Relaxed structures from a DFT study of the etch step (*Ge)2(*GeH)GeF + HF(g) → (*Ge)2GeF2 + *GeH2 (HF breaking the Ge-Ge dimer bond) on Ge(100)-(2×1), with one H on each dimer atom

They can include metastable forms, forms that only their symmetry keeps from distorting, and reference structures, such as a clean host or a free molecule. Many lattices were held, and may come from another functional. Learned potentials proposed many of the starting structures, and made any amorphous part.

A slab (2 F, 56 Ge and 24 H atoms), relaxed in r2SCAN+rVV10 with the first 32 atoms held:
82
Lattice="11.3135 0 0 0 11.3135 0 0 0 25" pbc="T T F"
H 3.677 0.849 6.007
H 9.331 0.846 6
H 4.808 1.98 6.007
H 10.467 1.982 6
H 0.846 3.674 6
H 6.505 3.677 6.007
H 1.982 4.811 6
H 7.637 4.808 6.007
H 3.674 6.503 6
H 9.334 6.505 6.007
H 4.811 7.639 6
H 10.465 7.637 6.007
H 0.849 9.334 6.007
H 6.503 9.331 6
H 1.98 10.465 6.007
H 7.639 10.467 6
Ge 2.828 0 6.937
Ge 8.485 0 6.937
Ge 0 2.828 6.937
Ge 5.657 2.828 6.937
Ge 2.828 5.657 6.937
Ge 8.485 5.657 6.937
Ge 0 8.485 6.937
Ge 5.657 8.485 6.937
Ge 1.414 1.414 8.352
Ge 7.071 1.414 8.352
Ge 4.243 4.243 8.352
Ge 9.899 4.243 8.352
Ge 1.414 7.071 8.352
Ge 7.071 7.071 8.352
Ge 4.243 9.899 8.352
Ge 9.899 9.899 8.352
Ge 11.295 0.02 9.764
Ge 8.512 2.802 9.767
Ge 2.804 2.854 9.761
Ge 0.021 5.633 9.76
Ge 5.638 5.676 9.763
Ge 2.855 8.459 9.764
Ge 8.462 8.507 9.762
Ge 5.68 11.292 9.761
Ge 4.239 1.414 11.089
Ge 7.075 4.243 11.097
Ge 9.901 7.071 11.092
Ge 1.418 9.894 11.094
Ge 9.906 1.412 11.268
Ge 1.409 4.241 11.26
Ge 4.246 7.064 11.264
Ge 7.075 9.903 11.257
Ge 5.658 2.824 12.46
Ge 8.495 5.653 12.469
Ge 0.003 8.48 12.462
Ge 2.831 11.31 12.461
Ge 0.005 2.83 12.736
Ge 2.81 5.664 12.723
Ge 5.656 8.492 12.718
Ge 8.493 11.303 12.725
Ge 1.497 1.324 14.024
Ge 6.995 1.482 14.012
Ge 4.273 4.137 14.013
Ge 9.832 4.328 14.042
Ge 7.173 7.028 14.018
Ge 1.321 7.146 14.035
Ge 9.981 9.805 14.022
Ge 4.161 9.976 14.023
Ge 6.216 5.083 15.155
Ge 5.139 0.518 15.286
Ge 3.358 2.271 15.3
Ge 7.982 3.32 15.281
Ge 10.781 6.188 15.325
Ge 9.025 7.962 15.321
Ge 2.3 9.008 15.289
Ge 0.53 10.774 15.284
H 5.523 0.14 16.735
H 2.979 2.669 16.743
H 8.285 2.981 16.746
H 8.628 8.394 16.744
H 2.691 8.628 16.735
H 0.147 11.16 16.732
H 11.179 5.807 16.765
F 5.836 5.516 16.879
H 7.285 5.722 17.561
F 8.222 5.779 17.687

A slab (2 F, 56 Ge and 24 H atoms), relaxed in r2SCAN+rVV10 with the first 32 atoms held:
82
Lattice="11.3135 0 0 0 11.3135 0 0 0 25" pbc="T T F"
H 3.677 0.849 6.007
H 9.331 0.846 6
H 4.808 1.98 6.007
H 10.467 1.982 6
H 0.846 3.674 6
H 6.505 3.677 6.007
H 1.982 4.811 6
H 7.637 4.808 6.007
H 3.674 6.503 6
H 9.334 6.505 6.007
H 4.811 7.639 6
H 10.465 7.637 6.007
H 0.849 9.334 6.007
H 6.503 9.331 6
H 1.98 10.465 6.007
H 7.639 10.467 6
Ge 2.828 0 6.937
Ge 8.485 0 6.937
Ge 0 2.828 6.937
Ge 5.657 2.828 6.937
Ge 2.828 5.657 6.937
Ge 8.485 5.657 6.937
Ge 0 8.485 6.937
Ge 5.657 8.485 6.937
Ge 1.414 1.414 8.352
Ge 7.071 1.414 8.352
Ge 4.243 4.243 8.352
Ge 9.899 4.243 8.352
Ge 1.414 7.071 8.352
Ge 7.071 7.071 8.352
Ge 4.243 9.899 8.352
Ge 9.899 9.899 8.352
Ge 11.294 0.019 9.762
Ge 8.511 2.802 9.764
Ge 2.806 2.852 9.764
Ge 0.021 5.636 9.761
Ge 5.637 5.675 9.762
Ge 2.855 8.458 9.761
Ge 8.461 8.51 9.761
Ge 5.679 11.295 9.762
Ge 4.247 1.418 11.097
Ge 7.074 4.241 11.094
Ge 9.898 7.074 11.091
Ge 1.417 9.893 11.089
Ge 9.904 1.411 11.266
Ge 1.412 4.243 11.261
Ge 4.246 7.065 11.262
Ge 7.071 9.904 11.258
Ge 5.663 2.832 12.471
Ge 8.488 5.657 12.46
Ge 0.002 8.483 12.461
Ge 2.829 11.311 12.454
Ge 0.004 2.828 12.725
Ge 2.823 5.658 12.726
Ge 5.661 8.484 12.716
Ge 8.489 11.307 12.728
Ge 1.497 1.329 14.014
Ge 7.006 1.496 14.029
Ge 4.298 4.15 14.029
Ge 9.822 4.321 14.019
Ge 7.165 7.012 14.018
Ge 1.332 7.152 14.025
Ge 9.983 9.814 14.024
Ge 4.151 9.959 14.01
Ge 5.117 0.519 15.248
Ge 6.208 5.107 15.229
Ge 3.347 2.287 15.294
Ge 7.986 3.342 15.303
Ge 10.787 6.181 15.29
Ge 9.026 7.954 15.295
Ge 2.293 9.013 15.292
Ge 0.531 10.786 15.283
H 5.489 0.133 16.718
H 2.963 2.648 16.743
H 8.382 2.99 16.742
H 11.169 5.799 16.738
H 8.636 8.34 16.739
H 2.685 8.636 16.738
H 0.153 11.171 16.732
F 5.773 5.617 16.858
H 5.674 1.75 17.602
F 5.77 2.672 17.678

A slab (2 F, 56 Ge and 24 H atoms), relaxed in r2SCAN+rVV10 with the first 32 atoms held:
82
Lattice="11.3135 0 0 0 11.3135 0 0 0 25" pbc="T T F"
H 3.677 0.849 6.007
H 9.331 0.846 6
H 4.808 1.98 6.007
H 10.467 1.982 6
H 0.846 3.674 6
H 6.505 3.677 6.007
H 1.982 4.811 6
H 7.637 4.808 6.007
H 3.674 6.503 6
H 9.334 6.505 6.007
H 4.811 7.639 6
H 10.465 7.637 6.007
H 0.849 9.334 6.007
H 6.503 9.331 6
H 1.98 10.465 6.007
H 7.639 10.467 6
Ge 2.828 0 6.937
Ge 8.485 0 6.937
Ge 0 2.828 6.937
Ge 5.657 2.828 6.937
Ge 2.828 5.657 6.937
Ge 8.485 5.657 6.937
Ge 0 8.485 6.937
Ge 5.657 8.485 6.937
Ge 1.414 1.414 8.352
Ge 7.071 1.414 8.352
Ge 4.243 4.243 8.352
Ge 9.899 4.243 8.352
Ge 1.414 7.071 8.352
Ge 7.071 7.071 8.352
Ge 4.243 9.899 8.352
Ge 9.899 9.899 8.352
Ge 11.292 0.022 9.763
Ge 2.826 2.845 9.765
Ge 8.515 2.798 9.766
Ge 0.005 5.641 9.759
Ge 5.629 5.685 9.763
Ge 2.852 8.462 9.765
Ge 8.47 8.486 9.766
Ge 5.672 11.309 9.76
Ge 4.267 1.434 11.136
Ge 7.07 4.244 11.084
Ge 9.881 7.046 11.137
Ge 1.414 9.899 11.093
Ge 1.412 4.244 11.215
Ge 7.071 9.901 11.215
Ge 9.905 1.409 11.272
Ge 4.242 7.072 11.271
Ge 2.834 0 12.464
Ge 5.705 2.86 12.518
Ge 8.453 5.607 12.518
Ge 0 8.48 12.466
Ge 0.032 2.847 12.695
Ge 2.783 5.656 12.697
Ge 5.658 8.53 12.695
Ge 8.468 11.281 12.697
Ge 1.49 1.333 14.01
Ge 7.022 1.456 14.032
Ge 4.229 4.13 14.004
Ge 9.857 4.291 14.031
Ge 7.178 7.08 14.003
Ge 1.333 7.159 14.033
Ge 9.979 9.82 14.013
Ge 4.156 9.98 14.031
Ge 5.136 0.52 15.295
Ge 3.343 2.264 15.311
Ge 5.575 5.733 15.257
Ge 10.791 6.178 15.293
Ge 9.044 7.966 15.312
Ge 2.298 9.018 15.3
Ge 0.529 10.784 15.267
Ge 8.589 2.724 15.399
H 9.617 1.696 15.905
F 4.411 6.895 15.898
H 7.934 3.38 16.611
H 5.508 0.144 16.747
H 11.166 5.804 16.745
H 0.136 11.178 16.71
H 2.967 2.672 16.752
F 6.214 5.099 16.76
H 8.637 8.346 16.751
H 2.632 8.686 16.766

A slab (2 F, 56 Ge and 24 H atoms), relaxed in r2SCAN+rVV10 with the first 32 atoms held:
82
Lattice="11.3135 0 0 0 11.3135 0 0 0 25" pbc="T T F"
H 3.677 0.848 6.007
H 9.331 0.846 6
H 4.808 1.98 6.007
H 10.467 1.982 6
H 0.846 3.674 6
H 6.505 3.677 6.007
H 1.982 4.811 6
H 7.637 4.808 6.007
H 3.674 6.503 6
H 9.334 6.505 6.007
H 4.811 7.639 6
H 10.465 7.637 6.007
H 0.848 9.334 6.007
H 6.503 9.331 6
H 1.98 10.465 6.007
H 7.639 10.467 6
Ge 2.828 0 6.937
Ge 8.485 0 6.937
Ge 0 2.828 6.937
Ge 5.657 2.828 6.937
Ge 2.828 5.657 6.937
Ge 8.485 5.657 6.937
Ge 0 8.485 6.937
Ge 5.657 8.485 6.937
Ge 1.414 1.414 8.352
Ge 7.071 1.414 8.352
Ge 4.243 4.243 8.352
Ge 9.899 4.243 8.352
Ge 1.414 7.071 8.352
Ge 7.071 7.071 8.352
Ge 4.243 9.899 8.352
Ge 9.899 9.899 8.352
Ge 11.292 0.021 9.764
Ge 2.827 2.844 9.766
Ge 8.515 2.798 9.766
Ge 0.006 5.64 9.761
Ge 5.631 5.683 9.764
Ge 2.852 8.461 9.766
Ge 8.469 8.487 9.767
Ge 5.673 11.308 9.762
Ge 4.269 1.433 11.139
Ge 7.071 4.243 11.087
Ge 9.882 7.045 11.138
Ge 1.416 9.899 11.096
Ge 1.413 4.244 11.219
Ge 7.07 9.9 11.22
Ge 9.904 1.409 11.273
Ge 4.242 7.071 11.272
Ge 2.833 0.002 12.468
Ge 5.707 2.859 12.522
Ge 8.455 5.607 12.521
Ge 0.001 8.48 12.467
Ge 0.031 2.847 12.699
Ge 2.785 5.657 12.699
Ge 5.657 8.528 12.701
Ge 8.468 11.282 12.699
Ge 1.49 1.335 14.016
Ge 7.024 1.455 14.038
Ge 4.23 4.13 14.007
Ge 9.855 4.289 14.038
Ge 7.183 7.082 14.007
Ge 1.333 7.159 14.035
Ge 9.981 9.823 14.014
Ge 4.152 9.98 14.035
Ge 5.136 0.52 15.298
Ge 3.345 2.267 15.318
Ge 5.573 5.74 15.257
Ge 10.792 6.177 15.296
Ge 9.048 7.97 15.314
Ge 2.295 9.018 15.308
Ge 0.527 10.787 15.274
Ge 8.576 2.736 15.414
F 4.399 6.915 15.861
H 9.593 1.718 15.96
H 7.895 3.416 16.598
H 5.509 0.141 16.749
H 11.169 5.802 16.747
H 0.13 11.181 16.716
H 2.966 2.676 16.757
F 6.184 5.129 16.78
H 8.638 8.35 16.753
H 2.628 8.686 16.773
